Relaxed structures from a DFT study of the gas-phase abstraction Ru(cymene)(tmm) + OH → Ru(cyclo[C(CH(CH3)2)CHCHC(CH2)CHCH])(tmm) + H2O; cymene: p-cymene, tmm: trimethylenemethane

They can include metastable forms and fragments. Learned potentials proposed many of the starting structures.

The reactants' complex (14 C, 21 H, 1 O and 1 Ru atoms, doublet), relaxed in ωB97X-D3(BJ):
37
pbc="F F F"
Ru 0.265 0.771 -1.502
C 0.414 0.438 -3.577
H 1.277 -0.151 -3.908
H 0.167 1.288 -4.223
C -0.676 -0.259 -2.923
C -1.657 0.636 -2.366
H -1.942 1.527 -2.936
H -2.437 0.227 -1.715
C -0.233 -1.236 -1.962
H 0.635 -1.854 -2.212
H -0.96 -1.7 -1.287
C -3.021 2.051 0.601
H -4 1.566 0.724
H -2.976 2.91 1.29
H -2.958 2.451 -0.424
C -1.892 1.09 0.867
C -2.109 -0.213 1.282
H -3.135 -0.571 1.418
C -1.033 -1.088 1.552
H -1.245 -2.106 1.894
C 0.282 -0.68 1.405
C 1.448 -1.587 1.758
H 1.025 -2.581 1.984
C 2.433 -1.746 0.593
H 1.934 -2.161 -0.294
H 3.257 -2.421 0.874
H 2.874 -0.777 0.306
C 2.161 -1.084 3.022
H 2.614 -0.094 2.85
H 2.967 -1.775 3.316
H 1.459 -0.992 3.865
C 0.519 0.649 0.962
H 1.537 1.044 0.929
C -0.547 1.521 0.699
H -0.339 2.574 0.487
O 1.715 2.031 -1.275
H 2.18 2.299 -2.072
